Relaxed structures from a DFT study of an O vacancy holding one H in amorphous In2O3

They can include metastable forms and reference structures, such as a clean host or a free molecule. Learned potentials proposed many of the starting structures, and made any amorphous part.

A periodic cell (HIn72O107, charge +1), relaxed in HSE06:
180
Lattice="13.4333 0 0 0 13.4333 0 0 0 13.4333" pbc="T T T"
In 9.833 9.998 0.05
In 13.128 8.01 0.086
In 9.944 6.657 0.235
In 7.489 1.19 0.339
O 6.749 3.095 0.263
In 1.994 10.759 0.255
O 1.052 3.932 0.384
O 5.576 7.356 0.364
O 3.928 4.651 0.719
In 12.533 4.756 0.876
O 3.058 12.392 0.921
In 12.752 12.363 0.983
O 11.178 8.304 1.083
O 0.638 9.47 1.17
In 7.96 4.382 1.309
O 5.989 13.371 1.282
O 1.044 1.311 1.4
In 2.707 2.813 1.359
In 7.311 8.304 1.375
O 6.153 10.093 1.44
In 10.487 1.285 1.574
O 3.527 9.624 1.563
O 8.399 6.472 1.722
In 7.502 11.786 1.688
O 11.99 2.838 1.804
O 8.782 10.002 1.936
O 10.912 5.412 2.031
In 4.957 6.185 2.013
O 0.118 6.383 1.986
O 8.642 0.262 2.082
In 2.042 8.252 2.1
O 9.158 3.013 2.378
O 0.569 11.908 2.539
In 2.183 13.17 2.635
O 6.432 4.899 2.713
O 11.904 0.166 2.776
O 3.544 1.413 2.757
O 3.097 6.588 2.789
In 11.638 7.205 2.81
O 1.78 3.455 3.145
In 4.787 10.4 3.09
In 13.371 2.015 3.17
In 5.285 0.342 3.332
O 6.372 7.658 3.258
O 6.41 2.076 3.376
In 1.406 5.482 3.377
O 6.384 11.851 3.547
In 10.709 3.871 3.61
In 9.884 9.763 3.615
O 11.809 10.305 3.835
O 3.687 12.147 3.839
In 8.329 1.545 3.907
In 8.051 6.52 3.939
O 9.837 7.725 3.939
O 1.461 8.769 4.032
In 12.688 12.21 4.226
O 1.152 0.787 4.419
O 12.653 3.609 4.405
In 6.01 3.871 4.48
In 2.953 2.333 4.604
O 12.431 7.206 4.643
O 10.2 2.041 4.662
O 9.532 5.148 4.843
O 4.728 9.372 4.89
O 4.085 4.048 5.14
In 13.036 9.147 5.131
O 8.991 10.748 5.093
O 7.793 0.246 5.439
O 4.528 0.999 5.394
O 1.435 5.53 5.351
H 0.2 11.048 5.437
O 6.738 5.7 5.473
In 7.226 11.727 5.456
In 2.751 8.889 5.589
In 5.89 7.786 5.71
O 7.284 2.898 5.838
In 10.715 6.786 5.862
In 3.622 12.351 5.968
O 7.989 8.009 6.095
O 12.281 13.216 6.11
In 0.129 4.149 6.277
O 1.883 2.736 6.38
In 10.898 1.504 6.487
In 3.143 5.322 6.514
O 3.792 7.319 6.545
In 0.609 0.819 6.627
In 6.36 1.125 6.658
In 8.348 4.417 6.663
O 11.15 8.669 6.729
O 2.619 10.654 6.669
O 5.536 12.212 6.716
O 0.786 8.626 6.781
In 9.228 9.61 6.848
O 12.19 5.605 6.944
O 2.467 0.107 7.212
O 12.691 2.414 7.235
O 7.71 11.012 7.393
O 9.503 5.983 7.485
O 9.86 3.125 7.691
In 3.225 1.923 7.779
O 1.397 5.319 7.862
In 0.243 7.015 7.943
O 5.976 8.057 7.904
O 10.319 0.281 8.088
O 5.213 2.175 8.11
In 7.795 7.09 8.192
O 10.37 10.962 8.214
In 1.427 10.115 8.318
In 5.94 10.868 8.434
In 11.965 12.292 8.434
O 7.534 0.708 8.49
In 10.996 4.794 8.475
O 3.949 5.075 8.49
O 7.28 4.909 8.574
In 4.075 7.874 8.737
O 0.098 0.273 8.79
O 9.118 8.597 8.814
In 8.802 12.19 8.81
In 11.194 8.998 9.024
O 12.856 10.363 8.991
O 1.939 8.178 9.112
O 4.285 9.952 9.144
In 9.284 1.736 9.274
O 2.072 2.642 9.336
In 5.524 4.072 9.291
O 12.166 7.127 9.36
O 12.791 4.196 9.522
In 12.999 2.167 9.554
In 2.166 4.785 9.696
O 5.458 12.453 9.774
O 1.856 11.376 9.879
In 6.124 0.963 10.012
O 7.637 10.773 10.025
O 7.637 7.022 10.428
O 11.065 1.828 10.533
O 10.318 5.025 10.462
In 3.779 11.382 10.646
O 8.928 13.221 10.64
O 4.989 2.539 10.681
O 8.348 2.952 10.668
In 8.173 5.034 10.719
O 3.92 7.162 10.726
O 12.072 12.451 10.654
In 0.893 12.925 10.809
In 8.381 8.964 10.851
In 12.411 5.677 10.963
O 1.106 5.995 11.083
In 2.842 2.011 11.214
O 10.495 9.541 11.154
O 6.054 5.003 11.306
In 2.008 8.106 11.255
O 3.064 13.371 11.347
O 0.681 1.548 11.388
O 3.096 4.131 11.503
In 12.389 10.573 11.491
In 5.792 7.078 11.617
In 7.049 11.921 11.62
O 0.059 8.866 11.679
In 10.618 0.057 11.79
O 6.322 9.063 11.777
In 10.139 3.256 11.919
O 6.419 0.48 12.072
O 3.053 9.798 12.115
O 5.101 11.509 12.376
O 12.081 3.68 12.536
In 5.087 3.62 12.599
O 0.518 11.843 12.649
O 9.025 4.896 12.891
In 2.257 5.393 12.918
O 11.972 6.354 12.877
O 8.713 8.288 13.021
O 9.48 1.557 13.11
O 3.771 1.964 13.188
In 13.309 2.098 13.233
In 4.891 9.575 13.24
O 8.356 11.592 13.191
In 4.456 13.362 13.176
O 11.376 11.27 13.305
O 11.886 0.561 13.415
O 1.88 7.341 13.373
